Relaxed structures from a DFT study of MoO2 adsorbed on Mo(110) precovered with 7.1 C per nm²

They can include metastable forms and reference structures, such as a clean host or a free molecule. Learned potentials proposed many of the starting structures, and made any amorphous part.

A slab (C8Mo65O2), relaxed in rev-vdW-DF2 with the first 32 atoms held:
75
Lattice="10.9074 0 0 -3.6358 10.2836 0 0 0 22.5" pbc="T T F"
Mo 0 0 6
Mo 2.727 0 6
Mo 5.454 0 6
Mo 8.181 0 6
Mo -0.909 2.571 6
Mo 1.818 2.571 6
Mo 4.545 2.571 6
Mo 7.272 2.571 6
Mo -1.818 5.142 6
Mo 0.909 5.142 6
Mo 3.636 5.142 6
Mo 6.363 5.142 6
Mo -2.727 7.713 6
Mo 0 7.713 6
Mo 2.727 7.713 6
Mo 5.454 7.713 6
Mo 0.909 1.285 8.226
Mo 3.636 1.285 8.226
Mo 6.363 1.285 8.226
Mo 9.089 1.285 8.226
Mo 0 3.856 8.226
Mo 2.727 3.856 8.226
Mo 5.454 3.856 8.226
Mo 8.181 3.856 8.226
Mo -0.909 6.427 8.226
Mo 1.818 6.427 8.226
Mo 4.545 6.427 8.226
Mo 7.272 6.427 8.226
Mo -1.818 8.998 8.226
Mo 0.909 8.998 8.226
Mo 3.636 8.998 8.226
Mo 6.363 8.998 8.226
Mo -0.005 0.014 10.356
Mo 2.757 0.012 10.447
Mo 4.536 2.559 10.429
Mo 7.24 2.596 10.391
Mo -1.803 5.13 10.39
Mo 6.364 5.166 10.41
Mo 5.442 7.739 10.419
Mo 8.216 0.049 10.455
Mo 9.98 2.549 10.474
Mo 1.808 2.562 10.47
Mo 0.906 5.12 10.547
Mo 3.624 5.171 10.535
Mo -2.71 7.684 10.479
Mo 0.022 7.711 10.491
Mo 2.726 7.709 10.538
Mo 1.859 10.271 10.54
Mo -1.864 9.044 12.534
Mo 3.919 1.258 12.642
Mo 5.329 3.842 12.555
Mo 6.475 9.043 12.584
Mo 0.867 1.158 12.697
Mo 6.939 1.647 12.682
Mo 8.062 4.377 12.663
C 3.733 5.116 12.72
Mo -0.771 6.2 12.665
Mo 3.655 9.19 12.712
Mo -0.429 3.358 12.815
Mo 2.384 3.63 12.755
Mo 5.062 6.642 12.767
Mo 0.667 8.705 12.84
C 5.591 0.06 12.868
C 0.862 4.996 12.892
Mo 2.278 6.559 12.911
C 6.529 5.435 13.345
C 8.603 2.636 13.522
C 2.364 1.848 13.766
Mo 9.247 0.785 13.888
C -1.137 7.727 13.884
Mo 7.681 7.039 13.96
C 3.634 7.607 14.142
Mo 5.32 8.384 14.96
O 5.368 10.19 15.543
O 6.817 7.38 15.612

A slab (C8Mo65O2), relaxed in rev-vdW-DF2 with the first 32 atoms held:
75
Lattice="10.9074 0 0 -3.6358 10.2836 0 0 0 22.5" pbc="T T F"
Mo 0 0 6
Mo 2.727 0 6
Mo 5.454 0 6
Mo 8.181 0 6
Mo -0.909 2.571 6
Mo 1.818 2.571 6
Mo 4.545 2.571 6
Mo 7.272 2.571 6
Mo -1.818 5.142 6
Mo 0.909 5.142 6
Mo 3.636 5.142 6
Mo 6.363 5.142 6
Mo -2.727 7.713 6
Mo 0 7.713 6
Mo 2.727 7.713 6
Mo 5.454 7.713 6
Mo 0.909 1.285 8.226
Mo 3.636 1.285 8.226
Mo 6.363 1.285 8.226
Mo 9.089 1.285 8.226
Mo 0 3.856 8.226
Mo 2.727 3.856 8.226
Mo 5.454 3.856 8.226
Mo 8.181 3.856 8.226
Mo -0.909 6.427 8.226
Mo 1.818 6.427 8.226
Mo 4.545 6.427 8.226
Mo 7.272 6.427 8.226
Mo -1.818 8.998 8.226
Mo 0.909 8.998 8.226
Mo 3.636 8.998 8.226
Mo 6.363 8.998 8.226
Mo 9.987 2.512 10.447
Mo -1.78 5.163 10.393
Mo 6.365 5.184 10.435
Mo 0.029 7.701 10.404
Mo 2.733 7.756 10.45
Mo 5.444 7.755 10.405
Mo 7.27 10.264 10.418
Mo 8.217 0.037 10.469
Mo 1.81 2.549 10.483
Mo 4.488 2.557 10.459
Mo 7.274 2.675 10.463
Mo 0.939 5.1 10.53
Mo 3.66 5.178 10.511
Mo 8.17 7.684 10.457
Mo 5.491 0.073 10.552
Mo -0.931 10.247 10.55
C 8.582 2.811 12.349
Mo -0.388 3.518 12.637
Mo 5.308 3.913 12.642
Mo -0.607 6.328 12.646
Mo 0.624 8.82 12.613
Mo 1.023 1.135 12.718
Mo 6.775 1.687 12.678
Mo 7.922 4.803 12.744
Mo 2.254 6.624 12.687
Mo 5.137 6.691 12.717
Mo 3.527 9.079 12.72
Mo 6.313 9.157 12.686
Mo 3.911 1.336 12.786
Mo 2.433 3.712 12.77
C 3.737 5.268 12.77
Mo -2.232 8.41 12.801
C -1.03 10.023 12.757
C 0.932 5.081 12.939
C 5.554 0.08 12.96
Mo 9.244 1.154 13.467
C -2.186 6.521 13.839
C 2.264 2.156 13.903
C 6.231 5.222 13.895
Mo 6.928 6.895 14.598
Mo 5.061 9.066 14.92
O 8.945 0.608 15.269
O 5.899 7.777 15.997

A slab (C8Mo64), relaxed in rev-vdW-DF2 with the first 32 atoms held:
72
Lattice="10.9074 0 0 -3.6358 10.2836 0 0 0 22.5" pbc="T T F"
Mo 0 0 6
Mo 2.727 0 6
Mo 5.454 0 6
Mo 8.181 0 6
Mo -0.909 2.571 6
Mo 1.818 2.571 6
Mo 4.545 2.571 6
Mo 7.272 2.571 6
Mo -1.818 5.142 6
Mo 0.909 5.142 6
Mo 3.636 5.142 6
Mo 6.363 5.142 6
Mo -2.727 7.713 6
Mo 0 7.713 6
Mo 2.727 7.713 6
Mo 5.454 7.713 6
Mo 0.909 1.285 8.226
Mo 3.636 1.285 8.226
Mo 6.363 1.285 8.226
Mo 9.089 1.285 8.226
Mo 0 3.856 8.226
Mo 2.727 3.856 8.226
Mo 5.454 3.856 8.226
Mo 8.181 3.856 8.226
Mo -0.909 6.427 8.226
Mo 1.818 6.427 8.226
Mo 4.545 6.427 8.226
Mo 7.272 6.427 8.226
Mo -1.818 8.998 8.226
Mo 0.909 8.998 8.226
Mo 3.636 8.998 8.226
Mo 6.363 8.998 8.226
Mo 0.003 0.002 10.335
Mo 8.217 0.069 10.429
Mo 10.006 2.534 10.408
Mo 4.545 2.567 10.436
Mo 7.248 2.614 10.416
Mo 9.084 5.11 10.404
Mo 6.344 5.165 10.426
Mo 2.761 0.006 10.455
Mo 5.5 0.001 10.546
Mo 1.817 2.562 10.457
Mo 0.89 5.1 10.506
Mo 3.622 5.161 10.53
Mo 0.033 7.712 10.514
Mo 2.73 7.745 10.481
Mo 5.434 7.732 10.469
Mo 8.177 7.663 10.536
Mo -1.872 9.116 12.511
Mo 3.912 1.296 12.637
Mo 5.332 3.905 12.598
Mo -0.827 6.245 12.636
Mo 6.364 9.163 12.592
Mo 0.8 1.204 12.724
Mo 6.955 1.674 12.714
Mo -0.551 3.365 12.741
Mo 2.322 3.629 12.747
Mo 7.978 4.416 12.732
C 3.692 5.121 12.695
Mo 2.142 6.477 12.731
Mo 3.675 9.213 12.747
C 5.59 0.107 12.876
C 0.75 4.934 12.917
Mo 4.976 6.716 12.857
Mo 0.668 8.73 12.902
C 6.485 5.542 13.514
C 8.575 2.615 13.612
Mo 7.802 7.12 13.715
C 2.349 1.831 13.767
C 3.218 7.678 13.848
C -1.016 7.844 13.899
Mo 9.363 0.84 14.001
